Relaxed structures from a DFT study of the aqueous cleavage of the Si-O bond of Si(OSiH3)(OH)F-OSiH3 (a cluster model of SiO2) by H3PO4; 3 further explicit waters

They can include metastable forms and fragments. Learned potentials proposed many of the starting structures.

The reactants' complex (1 F, 16 H, 10 O, 1 P and 3 Si atoms, singlet), relaxed in B3LYP-D4 in a continuum of water:
31
pbc="F F F"
O 1.174 2.459 1.143
Si -0.443 2.576 1.182
F -0.759 4.069 1.687
O -1.109 1.568 2.24
Si -1.833 0.151 2.68
O -1.103 2.474 -0.281
Si -1.648 1.677 -1.616
O 1.853 -2.356 0.899
P 1.615 -0.852 0.568
O 2.036 0.032 1.689
O 0.085 -0.607 0.275
O 2.391 -0.604 -0.778
O -0.931 -2.111 -1.648
O 0.927 -3.996 -0.841
O 2.411 1.935 -1.363
H 1.567 1.588 1.444
H -2.595 -0.414 1.545
H -0.813 -0.807 3.157
H -2.763 0.472 3.788
H -2.391 2.655 -2.443
H -0.499 1.144 -2.382
H -2.547 0.575 -1.21
H -0.819 -1.748 -2.543
H -1.884 -2.274 -1.555
H -0.318 -1.151 -0.466
H 1.502 -3.045 0.22
H 0.187 -3.46 -1.211
H 0.51 -4.777 -0.443
H 2.402 0.371 -1.072
H 1.975 2.305 -0.564
H 1.82 2.154 -2.1

The products' complex (1 F, 16 H, 10 O, 1 P and 3 Si atoms, singlet), relaxed in B3LYP-D4 in a continuum of water:
31
pbc="F F F"
O 1.134 -0.769 2.178
Si 0.668 -1.449 0.802
F 1.284 -2.927 0.783
O -0.92 -1.559 0.633
Si -2.307 -2.237 0.036
O -0.964 2.074 0.811
Si -2.382 1.549 1.491
O 1.34 -0.671 -0.475
P 1.014 0.254 -1.72
O 2.295 1.095 -1.971
O 0.968 -0.692 -2.959
O -0.229 1.039 -1.49
O -0.15 -2.93 -2.381
O 2.94 2.711 -0.119
O 1.432 1.865 2.002
H 1.287 0.22 2.201
H -2.65 -1.605 -1.254
H -2.121 -3.696 -0.122
H -3.376 -1.975 1.025
H -3.199 0.847 0.472
H -2.104 0.636 2.625
H -3.118 2.732 1.999
H -0.692 1.699 -0.076
H 2.667 3.622 -0.31
H 0.504 -1.588 -2.798
H -0.829 -3.248 -2.998
H 0.497 -3.651 -2.321
H 2.43 2.448 0.69
H 2.541 1.782 -1.234
H 1.519 2.365 2.828
H 0.523 2.061 1.652

An intermediate (1 F, 16 H, 10 O, 1 P and 3 Si atoms, singlet), relaxed in B3LYP-D4 in a continuum of water:
31
pbc="F F F"
O 0.87 2.004 -0.108
Si -0.666 1.556 0.422
F -0.958 3.159 0.944
O -0.878 0.975 1.954
Si -0.815 -0.53 2.628
O -1.982 1.634 -0.62
Si -3.098 2.844 -0.868
O -0.665 -2.478 -0.954
P -0.477 -0.993 -1.407
O -0.304 -0.115 -0.156
O -1.879 -0.627 -2.039
O 0.658 -0.84 -2.378
O 3.017 -1.365 0.655
O 1.56 -3.574 -0.245
O 2.533 0.406 -1.21
H 1.101 2.933 0.042
H -1.817 -1.443 2.029
H 0.538 -1.126 2.505
H -1.127 -0.356 4.067
H -2.454 4.068 -1.395
H -4.038 2.309 -1.881
H -3.838 3.148 0.377
H 3.945 -1.526 0.895
H 2.585 -1.077 1.478
H -2.181 0.238 -1.654
H 0.202 -2.943 -0.673
H 1.446 -4.189 0.496
H 2.119 -2.842 0.107
H 1.846 -0.116 -1.783
H 2.808 -0.245 -0.484
H 1.949 1.111 -0.745

An intermediate (1 F, 16 H, 10 O, 1 P and 3 Si atoms, singlet), relaxed in B3LYP-D4 in a continuum of water:
31
pbc="F F F"
O -0.502 -1.06 -2.726
Si 0.003 -0.547 -1.249
F 1.147 -1.786 -1.147
O 1.096 0.656 -1.038
Si 2.727 0.923 -1.031
O -1.293 0.895 -1.326
Si -0.908 2.545 -1.33
O -2.846 -0.773 1.566
P -1.367 -0.831 1.507
O -0.794 -2.002 2.39
O -0.725 0.515 1.979
O -0.825 -1.136 0.072
O 1.815 0.363 2.343
O -3.69 0.242 -0.831
O 1.715 -2.312 1.563
H -1.185 -0.525 -3.157
H 3.44 -0.106 -0.245
H 2.944 2.261 -0.438
H 3.227 0.909 -2.427
H -0.05 2.844 -2.492
H -0.271 2.946 -0.062
H -2.218 3.22 -1.472
H -4.024 -0.458 -1.414
H 0.159 -2.232 2.166
H 0.288 0.498 2.144
H 2.056 0.452 3.278
H 1.967 -0.585 2.122
H -3.554 -0.185 0.051
H -2.29 0.631 -1.19
H 2.295 -3.048 1.809
H 1.663 -2.313 0.586

A reactant or product on its own (1 F, 6 H, 6 O, 1 P and 2 Si atoms, singlet), relaxed in B3LYP-D4 in a continuum of water:
16
pbc="F F F"
O 1.285 -2.653 1.545
P 1.127 -1.47 0.692
O 2.299 -1.397 -0.361
O 1.039 -0.071 1.425
O -0.207 -1.436 -0.139
Si -1.537 -0.496 -0.379
O -2.534 -0.507 0.886
F -2.235 -1.17 -1.647
O -1.135 1.005 -0.721
Si -0.043 2.245 -0.877
H 2.295 -0.627 -0.96
H 1.747 0.13 2.063
H -2.875 -1.338 1.254
H 1.27 1.679 -1.261
H 0.055 2.961 0.413
H -0.551 3.145 -1.934
